Relaxed structures: F-43m AlAs(110) on F-43m CdTe(110)

4 cells of AlAs(110) on 3 of CdTe(110), with [1-10] along [1-1-2]; the film is strained by −0.3% and −0.3% in the plane and +0.2% along its normal. The learned potential PET-MAD placed the film on the substrate, for up to three pairs of terminations. DFT then relaxed up to 6 Å on each side of the interface, with the rest of the substrate held and the rest of the film rigid, and the same atoms of each slab alone.

The interface (36 Al, 36 As, 30 Cd and 30 Te atoms), relaxed in r2SCAN+rVV10:
132
Lattice="4.6152 6.5269 0 -9.2304 6.5269 0 0 0 53.76" pbc="T T F"
Te -4.618 5.041 7.172
Te -0.002 5.041 7.172
Te -4.618 11.568 7.172
Cd -2.311 3.733 7.978
Cd 2.304 3.733 7.978
Cd -2.311 10.26 7.978
Cd -4.616 6.459 9.592
Cd -0.001 6.459 9.592
Cd -4.616 12.986 9.592
Te -6.926 8.105 9.72
Te -2.31 8.105 9.72
Te 2.305 8.106 9.72
Cd -2.308 3.264 11.982
Cd 2.308 3.264 11.982
Te -4.615 4.895 11.982
Te 0 4.895 11.982
Cd -2.308 9.79 11.982
Te -4.615 11.422 11.982
Cd 0 0 14.29
Te -2.308 1.632 14.29
Cd -4.615 6.527 14.29
Cd 0 6.527 14.29
Te -6.923 8.159 14.29
Te -2.308 8.159 14.29
Cd -2.308 3.264 16.598
Cd 2.308 3.264 16.598
Te -4.615 4.895 16.598
Te 0 4.895 16.598
Cd -2.308 9.79 16.598
Te -4.615 11.422 16.598
Cd 0 0 18.905
Te -2.308 1.632 18.905
Cd -4.615 6.527 18.905
Cd 0 6.527 18.905
Te -6.923 8.159 18.905
Te -2.308 8.159 18.905
Cd -2.308 3.264 21.213
Cd 2.308 3.263 21.213
Te -4.615 4.895 21.213
Te 0 4.895 21.213
Cd -2.308 9.79 21.213
Te -4.615 11.422 21.213
Cd 0 0 23.52
Te -2.308 1.632 23.52
Cd -4.615 6.527 23.52
Cd 0 6.527 23.52
Te -6.923 8.159 23.52
Te -2.308 8.159 23.52
Cd -2.08 9.856 25.739
Te -4.542 11.233 25.701
Cd 2.307 3.262 25.794
Te 0.038 4.879 25.751
Cd -2.265 3.259 25.894
Te -4.568 5.09 25.968
Te -2.195 7.945 27.8
Te -7.745 8.059 27.911
Cd -5.075 7.11 28.03
Cd 0.143 6.365 28.112
Cd -4.571 11.955 28.418
Te -3.123 2.364 28.504
As -6.638 4.839 30.126
Al 0.641 2.514 30.234
As 0.579 4.934 30.258
Al 2.947 5.579 30.346
Al -2.087 8.923 30.299
As -1.622 1.556 30.467
As -4.379 8.085 30.471
Al -4.546 5.74 30.906
As -0.707 8.108 32.21
Al -2.998 2.361 32.342
Al -7.601 5.593 32.283
Al -0.603 5.668 32.271
As -7.699 8.066 32.332
As -2.919 4.79 32.375
As -5.29 11.327 32.436
Al -5.421 8.889 32.481
As -6.444 4.83 34.329
As 0.444 4.823 34.336
Al -1.81 8.898 34.306
As -1.877 1.546 34.363
Al 0.427 2.367 34.352
Al -4.13 5.634 34.373
Al 2.757 5.632 34.381
As -4.127 8.079 34.388
Al -2.997 2.368 36.361
As -2.998 4.818 36.361
Al -7.612 5.631 36.361
Al -0.689 5.631 36.361
As -7.614 8.082 36.361
As -0.691 8.082 36.361
Al -5.304 8.895 36.361
As -5.306 11.345 36.361
As -1.845 1.555 38.369
Al 0.465 2.368 38.369
As -6.46 4.818 38.369
As 0.463 4.818 38.369
Al -4.151 5.631 38.369
Al 2.772 5.631 38.369
As -4.152 8.082 38.369
Al -1.843 8.895 38.369
Al -2.997 2.368 40.377
As -2.998 4.818 40.377
Al -7.612 5.631 40.377
Al -0.689 5.631 40.377
As -7.614 8.082 40.377
As -0.691 8.082 40.377
Al -5.304 8.895 40.377
As -5.306 11.345 40.377
As -1.867 1.572 42.403
Al 0.452 2.38 42.36
As -6.482 4.836 42.403
As 0.441 4.836 42.403
Al -4.163 5.643 42.36
Al 2.76 5.643 42.36
As -4.175 8.099 42.403
Al -1.855 8.906 42.36
As -2.99 4.814 44.364
As -7.606 8.078 44.364
As -0.683 8.078 44.364
As -5.298 11.341 44.364
Al -2.984 2.362 44.481
Al -7.599 5.626 44.481
Al -0.676 5.626 44.481
Al -5.291 8.889 44.481
Al 0.111 2.62 45.917
Al -4.504 5.884 45.917
Al 2.419 5.884 45.917
Al -2.196 9.147 45.917
As -1.984 1.654 46.608
As -6.599 4.918 46.608
As 0.323 4.918 46.608
As -4.292 8.181 46.608

The strained slab of F-43m AlAs(110) alone (36 Al and 36 As atoms), relaxed in r2SCAN+rVV10:
72
Lattice="4.6152 6.5269 0 -9.2304 6.5269 0 0 0 30.24" pbc="T T F"
As -1.984 1.654 6.884
As -6.599 4.916 6.883
As 0.325 4.917 6.885
As -4.292 8.179 6.881
Al 0.113 2.619 7.575
Al -4.502 5.881 7.572
Al 2.422 5.883 7.575
Al -2.194 9.145 7.573
Al -2.982 2.36 9.01
Al -7.596 5.623 9.01
Al -0.674 5.623 9.01
Al -5.288 8.886 9.009
As -2.988 4.812 9.125
As -7.603 8.075 9.125
As -0.682 8.075 9.125
As -5.295 11.338 9.126
As -1.861 1.567 11.087
Al 0.458 2.375 11.129
As -6.476 4.83 11.088
As 0.446 4.831 11.088
Al -4.157 5.638 11.128
Al 2.765 5.638 11.128
As -4.168 8.094 11.088
Al -1.849 8.901 11.128
Al -2.993 2.365 13.112
As -2.995 4.815 13.112
Al -7.608 5.628 13.112
Al -0.686 5.628 13.112
As -7.61 8.079 13.112
As -0.687 8.079 13.112
Al -5.301 8.892 13.112
As -5.302 11.342 13.112
As -1.841 1.552 15.119
Al 0.468 2.365 15.119
As -6.456 4.815 15.119
As 0.467 4.815 15.119
Al -4.147 5.628 15.119
Al 2.776 5.628 15.119
As -4.149 8.079 15.119
Al -1.839 8.892 15.119
Al -2.993 2.365 17.127
As -2.995 4.815 17.127
Al -7.608 5.628 17.127
Al -0.686 5.628 17.127
As -7.61 8.079 17.127
As -0.687 8.079 17.127
Al -5.301 8.892 17.127
As -5.302 11.342 17.127
Al 0.456 2.377 19.111
Al -4.159 5.64 19.111
Al 2.763 5.64 19.111
Al -1.852 8.904 19.111
As -1.863 1.569 19.153
As -6.479 4.833 19.153
As 0.444 4.833 19.153
As -4.171 8.096 19.153
As -2.987 4.811 21.114
As -7.602 8.075 21.114
As -0.679 8.075 21.114
As -5.295 11.338 21.114
Al -2.98 2.359 21.232
Al -7.595 5.623 21.232
Al -0.673 5.623 21.232
Al -5.288 8.886 21.232
Al 0.115 2.617 22.668
Al -4.501 5.881 22.668
Al 2.422 5.881 22.668
Al -2.193 9.144 22.668
As -1.981 1.651 23.359
As -6.596 4.915 23.359
As 0.327 4.915 23.359
As -4.288 8.178 23.359
